Relaxed structures from a DFT study of the Ga vacancy at the As core of the 30° Shockley partial in GaAs (F-43m)

They can include metastable forms and reference structures, such as a clean host or a free molecule. Learned potentials proposed many of the starting structures, and made any amorphous part.

The defect in the dipole's cell (As288Ga287, charge +1), relaxed in r2SCAN:
575
Lattice="21.4436 -19.6645 0.9696 20.3312 19.6645 -0.8532 0 0 16.0337" pbc="T T T"
As 12.491 9.393 -0.358
Ga 28.724 10.232 -0.281
As 17.195 6.13 -0.181
Ga 26.46 6.938 -0.202
As 19.492 9.394 -0.16
As 26.429 9.394 -0.204
Ga 14.828 10.209 -0.229
Ga 21.809 10.21 -0.153
As 14.854 12.67 -0.202
As 21.915 2.85 -0.072
Ga 17.264 3.679 -0.118
Ga 24.221 3.67 -0.096
As 24.154 6.123 -0.149
Ga 19.519 6.94 -0.149
As 21.812 12.667 -0.117
Ga 17.186 13.484 -0.128
Ga 24.122 13.489 -0.139
As 24.154 15.948 -0.069
Ga 15.127 0.409 0.025
Ga 22.028 0.399 0.043
As 17.25 15.94 -0.041
Ga 19.58 16.776 -0.012
As 12.812 -0.451 0.132
Ga 12.983 -2.913 0.248
Ga 26.863 -2.862 0.237
As 29.295 -6.944 0.403
As 31.643 -3.59 0.397
Ga 10.715 -6.245 0.472
Ga 31.623 -6.072 0.498
As 10.723 -3.789 0.533
As 8.391 -6.988 0.61
Ga 6.118 -2.868 0.771
Ga 33.999 -2.81 0.865
As 6.218 -0.385 0.937
Ga 3.934 0.461 0.921
As 41.22 -0.425 1.108
Ga 38.93 0.411 1.168
As 4.21 2.892 1.214
As 34.162 -0.368 1.284
Ga 6.575 3.638 1.329
As 6.645 6.108 1.374
Ga 34.487 3.747 1.509
As 34.524 6.191 1.538
Ga 8.984 6.917 1.561
Ga 11.328 10.249 1.62
As 11.425 2.801 1.719
As 32.189 2.994 1.678
As 13.688 6.128 1.727
Ga 29.908 6.998 1.675
As 29.889 9.442 1.698
As 9.417 -0.553 1.801
Ga 13.738 3.674 1.81
As 27.622 6.136 1.793
Ga 16.019 6.946 1.808
As 16.002 9.401 1.788
As 22.961 9.387 1.847
Ga 18.329 10.213 1.841
Ga 25.268 10.201 1.81
As 25.259 12.654 1.846
As 18.429 2.856 1.909
As 25.383 2.854 1.911
Ga 20.747 3.668 1.919
Ga 27.681 3.677 1.852
As 20.68 6.12 1.863
Ga 22.993 6.933 1.855
As 18.342 12.669 1.878
Ga 20.662 13.49 1.898
As 23.219 -0.423 2.044
As 30.043 -0.411 1.956
Ga 18.548 0.408 2.045
Ga 25.521 0.4 2.008
As 20.714 15.947 1.982
Ga 23.029 16.783 1.967
As 16.232 -0.415 2.079
Ga 11.586 0.374 2.126
As 18.727 -16.789 2.213
Ga 21.037 -15.957 2.184
As 21.044 -3.687 2.186
Ga 16.395 -2.866 2.202
Ga 23.358 -2.874 2.19
As 21.103 -13.503 2.257
Ga 16.496 -12.67 2.315
Ga 23.421 -12.682 2.269
As 16.501 -10.219 2.335
As 23.449 -10.228 2.292
Ga 18.81 -9.406 2.291
Ga 25.776 -9.423 2.337
As 18.789 -6.953 2.27
As 25.77 -6.965 2.307
Ga 14.15 -6.144 2.341
Ga 21.102 -6.14 2.256
As 14.095 -3.687 2.289
As 28.053 -3.684 2.284
Ga 30.374 -2.824 2.322
Ga 28.094 -6.14 2.379
Ga 32.17 0.653 2.38
As 30.45 -10.271 2.485
Ga 11.868 -9.424 2.459
As 11.851 -6.97 2.489
As 32.793 -6.94 2.537
Ga 9.489 -2.853 2.496
Ga 7.224 -6.193 2.635
As 7.238 -3.751 2.714
Ga 35.135 -6.153 2.76
As 35.19 -3.695 2.846
Ga 37.546 -2.892 2.942
As 2.879 -0.417 2.958
Ga 0.575 0.417 3.028
Ga 7.565 0.414 2.98
As 37.789 -0.438 3.153
Ga 35.506 0.365 3.249
As 7.784 2.847 3.337
As 35.615 2.855 3.463
Ga 10.156 3.608 3.628
As 10.164 6.084 3.605
Ga 33.375 6.995 3.559
Ga 31.083 3.847 3.692
As 31.049 6.264 3.682
Ga 12.494 6.938 3.704
As 12.497 9.409 3.653
Ga 28.733 10.224 3.725
As 14.928 2.853 3.847
As 28.841 2.86 3.843
As 17.191 6.125 3.828
Ga 26.464 6.945 3.803
As 19.49 9.392 3.847
As 26.43 9.398 3.802
Ga 14.829 10.223 3.78
As 14.849 12.684 3.809
As 21.917 2.85 3.932
Ga 17.254 3.673 3.895
Ga 24.221 3.667 3.909
As 24.159 6.121 3.856
Ga 19.514 6.937 3.86
Ga 21.806 10.207 3.855
As 21.812 12.664 3.891
Ga 17.181 13.49 3.886
Ga 24.122 13.485 3.867
As 24.162 15.944 3.948
As 19.75 -0.418 4.042
Ga 22.052 0.399 4.031
Ga 28.915 0.377 3.981
As 17.236 15.945 3.979
Ga 19.563 16.778 4.001
As 26.629 -0.426 4.055
Ga 15.047 0.408 4.076
As 22.182 -16.785 4.18
Ga 17.575 -15.965 4.235
Ga 24.502 -15.948 4.202
As 17.571 -3.688 4.202
As 24.534 -3.697 4.217
Ga 19.875 -2.869 4.175
As 12.733 -0.433 4.173
As 17.637 -13.506 4.301
As 24.582 -13.497 4.275
Ga 19.946 -12.684 4.268
Ga 26.919 -12.7 4.339
As 19.965 -10.228 4.292
Ga 15.345 -9.409 4.347
Ga 22.281 -9.412 4.292
As 15.323 -6.958 4.329
As 22.267 -6.958 4.269
Ga 24.589 -6.151 4.295
Ga 17.628 -6.14 4.272
Ga 12.925 -2.876 4.298
Ga 26.851 -2.87 4.253
As 13.043 -10.229 4.431
As 26.953 -10.236 4.353
As 29.299 -6.939 4.409
As 31.66 -3.587 4.401
Ga 29.285 -9.413 4.461
Ga 10.665 -6.133 4.494
Ga 31.63 -6.069 4.502
As 10.627 -3.663 4.505
As 8.382 -6.992 4.614
Ga 6.139 -2.899 4.759
Ga 34.04 -2.846 4.857
As 6.336 -0.436 4.92
Ga 32.254 0.649 4.864
Ga 4.045 0.432 4.977
As 41.171 -0.423 5.127
Ga 38.876 0.413 5.202
As 4.235 2.885 5.222
As 34.378 -0.432 5.278
Ga 6.579 3.701 5.307
As 6.641 6.153 5.391
Ga 34.508 3.753 5.485
As 34.532 6.195 5.542
As 32.226 2.975 5.641
Ga 8.983 6.941 5.566
Ga 11.329 10.26 5.628
As 11.381 2.789 5.713
As 13.678 6.116 5.736
Ga 29.901 7.003 5.713
As 29.888 9.441 5.718
Ga 13.721 3.655 5.812
Ga 27.671 3.679 5.83
As 27.616 6.136 5.801
Ga 16.012 6.938 5.815
As 15.999 9.395 5.793
Ga 18.326 10.207 5.848
Ga 25.268 10.195 5.818
As 18.443 2.857 5.912
As 25.376 2.852 5.919
Ga 20.754 3.67 5.926
As 20.684 6.122 5.869
Ga 22.996 6.932 5.86
As 22.96 9.385 5.854
As 25.254 12.645 5.856
As 18.341 12.663 5.884
Ga 20.659 13.485 5.903
As 16.311 -0.422 6.037
As 30.242 -0.354 5.95
Ga 18.6 0.408 6.03
Ga 25.483 0.397 6.042
As 20.707 15.941 5.985
Ga 23.016 16.782 5.966
As 23.192 -0.428 6.063
As 18.713 -16.787 6.225
Ga 21.027 -15.956 6.195
As 21.04 -3.689 6.194
Ga 16.413 -2.873 6.199
Ga 23.353 -2.878 6.2
Ga 11.614 0.381 6.237
As 21.1 -13.501 6.265
Ga 16.501 -12.667 6.319
Ga 23.418 -12.676 6.278
As 16.502 -10.217 6.342
As 23.449 -10.222 6.301
Ga 18.811 -9.406 6.3
Ga 25.778 -9.414 6.347
As 18.788 -6.954 6.279
As 25.778 -6.955 6.315
Ga 14.161 -6.165 6.339
Ga 21.1 -6.141 6.265
As 14.122 -3.713 6.268
As 28.076 -3.664 6.289
Ga 30.402 -2.787 6.32
Ga 11.874 -9.447 6.441
As 11.866 -7.007 6.432
Ga 28.106 -6.125 6.385
As 30.451 -10.253 6.496
As 32.791 -6.931 6.549
Ga 7.222 -6.213 6.642
Ga 9.519 -3.005 6.622
As 7.222 -3.774 6.734
Ga 35.132 -6.146 6.78
As 35.176 -3.688 6.882
As 2.845 -0.416 6.945
Ga 37.527 -2.876 6.963
Ga 0.563 0.423 7.014
Ga 7.328 0.434 7.014
As 37.712 -0.417 7.203
As 9.506 -0.61 7.256
Ga 35.413 0.444 7.336
As 7.748 2.854 7.319
As 35.597 2.904 7.483
Ga 10.139 3.613 7.623
As 10.154 6.088 7.608
Ga 33.371 6.987 7.568
Ga 31.084 3.725 7.678
As 31.068 6.179 7.68
Ga 12.489 6.939 7.707
As 12.495 9.409 7.659
Ga 28.721 10.22 7.734
As 14.954 2.856 7.843
As 28.812 2.881 7.842
As 17.2 6.134 7.833
Ga 26.458 6.933 7.814
As 26.426 9.386 7.811
Ga 14.831 10.217 7.786
As 14.855 12.676 7.815
Ga 28.997 0.436 7.914
As 21.918 2.849 7.943
Ga 17.27 3.684 7.894
Ga 24.222 3.668 7.919
As 24.153 6.12 7.867
Ga 19.521 6.942 7.867
As 19.49 9.394 7.856
Ga 21.806 10.206 7.863
As 21.804 12.66 7.901
Ga 17.186 13.488 7.89
Ga 24.111 13.476 7.871
As 26.696 -0.414 8.032
Ga 15.22 0.418 8.038
As 17.247 15.943 7.978
As 24.13 15.931 7.952
Ga 19.574 16.778 8.008
As 12.975 -0.46 8.11
As 19.742 -0.419 8.062
Ga 22.04 0.397 8.054
As 22.182 -16.782 8.184
Ga 24.505 -15.947 8.196
As 17.571 -3.691 8.211
As 24.542 -3.692 8.224
Ga 19.875 -2.87 8.186
Ga 17.575 -15.959 8.251
As 17.636 -13.501 8.312
As 24.581 -13.495 8.28
Ga 19.947 -12.682 8.279
As 19.968 -10.226 8.301
Ga 22.284 -9.41 8.303
As 15.319 -6.967 8.339
As 22.271 -6.955 8.278
Ga 17.626 -6.145 8.282
Ga 24.595 -6.148 8.305
Ga 12.989 -2.92 8.282
Ga 26.861 -2.863 8.253
Ga 26.913 -12.686 8.354
As 13.03 -10.228 8.442
As 26.95 -10.227 8.369
Ga 15.339 -9.419 8.357
As 29.295 -6.936 8.422
As 31.644 -3.586 8.414
Ga 29.283 -9.407 8.472
Ga 10.726 -6.31 8.477
Ga 31.624 -6.067 8.515
As 10.761 -3.9 8.481
As 8.39 -7.009 8.618
Ga 6.089 -2.903 8.75
Ga 34 -2.807 8.881
As 6.133 -0.434 8.95
Ga 3.894 0.446 9.005
As 41.213 -0.424 9.134
Ga 38.925 0.413 9.188
As 4.21 2.887 9.232
As 34.163 -0.365 9.298
Ga 6.568 3.689 9.304
As 6.635 6.142 9.403
Ga 34.486 3.747 9.527
As 34.524 6.191 9.557
Ga 8.977 6.934 9.574
Ga 11.328 10.255 9.636
As 11.436 2.825 9.682
As 32.188 2.995 9.695
As 13.695 6.136 9.736
Ga 29.907 6.991 9.692
As 29.891 9.433 9.714
As 9.589 -0.615 9.787
Ga 13.757 3.685 9.803
As 27.621 6.132 9.81
Ga 16.025 6.951 9.821
As 16.004 9.404 9.804
Ga 25.271 10.199 9.824
As 18.441 2.858 9.922
As 25.383 2.852 9.928
Ga 20.755 3.672 9.935
Ga 27.68 3.674 9.869
As 20.684 6.124 9.879
Ga 22.997 6.935 9.872
As 22.963 9.389 9.863
Ga 18.33 10.214 9.858
As 18.34 12.67 9.896
As 25.262 12.653 9.856
Ga 20.659 13.488 9.915
As 30.041 -0.411 9.974
Ga 11.774 0.416 10.017
Ga 25.52 0.399 10.027
As 20.706 15.943 10.002
Ga 23.018 16.778 9.982
As 16.321 -0.424 10.075
As 23.219 -0.424 10.064
Ga 18.61 0.411 10.064
As 18.723 -16.788 10.232
Ga 21.032 -15.955 10.202
As 21.047 -3.687 10.202
Ga 16.43 -2.876 10.216
Ga 23.36 -2.875 10.207
As 21.102 -13.501 10.275
Ga 16.496 -12.672 10.331
Ga 23.421 -12.682 10.288
As 23.448 -10.227 10.313
Ga 18.811 -9.408 10.308
As 18.791 -6.955 10.287
As 25.769 -6.966 10.331
Ga 21.103 -6.14 10.273
As 14.136 -3.717 10.29
As 28.052 -3.683 10.303
Ga 30.372 -2.824 10.34
As 16.502 -10.221 10.351
Ga 25.775 -9.423 10.366
Ga 14.171 -6.171 10.355
Ga 28.093 -6.139 10.4
Ga 9.54 -3.007 10.385
Ga 32.168 0.653 10.396
As 30.449 -10.257 10.505
Ga 11.879 -9.458 10.479
As 11.875 -7.014 10.489
As 32.793 -6.935 10.555
Ga 7.231 -6.204 10.636
As 7.247 -3.755 10.697
Ga 35.135 -6.15 10.778
Ga 7.504 0.402 10.83
As 35.188 -3.693 10.865
Ga 37.542 -2.891 10.961
As 2.833 -0.424 11.013
Ga 0.544 0.421 11.068
As 37.782 -0.437 11.172
Ga 35.501 0.365 11.267
As 7.796 2.818 11.292
As 35.612 2.856 11.482
Ga 10.159 3.601 11.588
As 10.163 6.077 11.611
Ga 33.377 6.991 11.583
Ga 31.082 3.846 11.71
As 31.049 6.263 11.701
Ga 12.494 6.934 11.71
As 12.495 9.405 11.668
Ga 28.737 10.215 11.74
As 17.197 6.131 11.842
Ga 26.466 6.944 11.82
As 26.432 9.399 11.818
Ga 14.828 10.22 11.795
As 14.847 12.682 11.827
As 14.941 2.859 11.851
As 28.841 2.859 11.862
Ga 17.27 3.68 11.907
Ga 24.223 3.668 11.927
As 24.161 6.123 11.874
Ga 19.521 6.942 11.877
As 19.494 9.396 11.864
Ga 21.812 10.212 11.871
As 21.819 12.669 11.907
Ga 17.179 13.487 11.903
Ga 24.131 13.491 11.874
Ga 15.157 0.42 12.044
Ga 28.913 0.378 11.999
As 21.919 2.852 11.95
As 17.232 15.943 11.998
As 24.179 15.952 11.954
Ga 19.558 16.775 12.02
As 12.843 -0.464 12.067
As 19.762 -0.417 12.079
As 26.627 -0.425 12.075
Ga 22.061 0.401 12.06
As 22.177 -16.783 12.2
Ga 24.502 -15.95 12.209
As 17.585 -3.691 12.224
As 24.532 -3.696 12.237
Ga 19.887 -2.868 12.196
Ga 17.572 -15.964 12.254
As 17.635 -13.505 12.32
As 24.58 -13.5 12.297
Ga 19.944 -12.683 12.286
As 19.963 -10.227 12.311
Ga 22.279 -9.41 12.311
As 22.266 -6.957 12.288
Ga 17.637 -6.145 12.293
Ga 24.588 -6.149 12.316
Ga 13.001 -2.917 12.299
Ga 26.85 -2.869 12.272
Ga 26.921 -12.715 12.379
As 26.954 -10.248 12.386
Ga 15.35 -9.417 12.367
As 15.332 -6.967 12.352
As 29.298 -6.942 12.43
As 10.682 -3.686 12.44
As 31.658 -3.588 12.42
As 13.047 -10.235 12.461
Ga 29.284 -9.416 12.485
Ga 10.69 -6.194 12.482
Ga 31.628 -6.072 12.522
As 8.387 -6.993 12.623
Ga 6.155 -2.87 12.728
Ga 34.037 -2.848 12.876
As 6.415 -0.411 12.944
Ga 32.253 0.648 12.881
Ga 4.072 0.424 12.987
As 41.145 -0.425 13.156
Ga 38.857 0.415 13.226
As 4.234 2.871 13.233
As 34.375 -0.434 13.297
Ga 6.595 3.601 13.307
As 6.657 6.078 13.42
Ga 34.507 3.752 13.506
As 34.532 6.194 13.565
Ga 8.984 6.91 13.587
Ga 11.326 10.247 13.646
As 11.369 2.815 13.717
As 32.226 2.974 13.659
As 13.677 6.121 13.749
Ga 29.903 7.005 13.732
As 29.889 9.446 13.738
Ga 13.756 3.667 13.83
Ga 27.672 3.681 13.848
As 27.617 6.139 13.819
Ga 16.018 6.937 13.832
As 15.998 9.393 13.81
Ga 25.275 10.198 13.835
As 18.441 2.858 13.932
As 25.376 2.854 13.938
Ga 20.755 3.671 13.944
As 20.686 6.124 13.887
Ga 22.999 6.936 13.878
As 22.964 9.391 13.871
Ga 18.328 10.207 13.866
As 18.343 12.662 13.9
As 25.255 12.655 13.87
Ga 20.663 13.485 13.919
As 30.242 -0.354 13.968
As 20.716 15.94 13.999
Ga 23.029 16.778 13.978
As 16.288 -0.418 14.074
As 23.193 -0.425 14.091
Ga 18.591 0.411 14.061
Ga 25.484 0.4 14.065
Ga 12.025 0.521 14.086
As 18.711 -16.787 14.244
Ga 21.025 -15.954 14.212
As 21.041 -3.688 14.219
Ga 16.431 -2.87 14.217
Ga 23.354 -2.875 14.221
As 21.097 -13.5 14.284
Ga 16.501 -12.667 14.339
Ga 23.415 -12.675 14.295
As 23.449 -10.221 14.319
Ga 18.811 -9.406 14.321
As 18.789 -6.953 14.303
As 25.777 -6.957 14.335
Ga 21.101 -6.14 14.286
As 14.14 -3.718 14.295
As 28.076 -3.664 14.307
Ga 30.401 -2.788 14.339
As 16.502 -10.217 14.366
Ga 25.778 -9.416 14.369
Ga 14.168 -6.174 14.359
Ga 28.105 -6.126 14.405
As 30.45 -10.276 14.514
Ga 11.874 -9.438 14.468
As 11.862 -6.986 14.467
As 32.788 -6.941 14.567
Ga 9.543 -3.373 14.553
Ga 7.229 -6.225 14.658
As 7.197 -3.742 14.736
Ga 35.128 -6.151 14.798
As 35.173 -3.692 14.9
As 2.852 -0.421 14.938
Ga 37.523 -2.88 14.981
Ga 0.565 0.425 15.019
As 7.782 0.191 15.134
As 37.703 -0.42 15.226
Ga 35.407 0.443 15.356
As 7.77 2.734 15.361
As 35.597 2.901 15.502
As 10.149 6.042 15.626
Ga 33.369 6.994 15.588
Ga 10.16 3.551 15.707
Ga 31.085 3.727 15.696
As 31.068 6.182 15.699
Ga 12.483 6.918 15.733
Ga 29 0.438 15.932
As 14.939 2.855 15.873
As 28.813 2.883 15.859
As 19.723 -0.417 16.093
As 26.7 -0.413 16.05
As 22.188 -16.782 16.197
Ga 24.512 -15.944 16.21
As 17.563 -3.684 16.241
As 24.543 -3.69 16.242
Ga 19.87 -2.868 16.208
Ga 17.574 -15.959 16.269
As 17.636 -13.501 16.331
As 24.583 -13.495 16.293
Ga 19.945 -12.682 16.297
As 19.967 -10.226 16.32
Ga 22.283 -9.409 16.32
As 22.272 -6.955 16.296
Ga 17.622 -6.139 16.303
Ga 24.594 -6.145 16.321
Ga 26.923 -12.713 16.367
As 26.955 -10.247 16.381
Ga 15.338 -9.413 16.378
As 15.314 -6.958 16.368
As 13.027 -10.217 16.467
Ga 29.284 -9.418 16.488
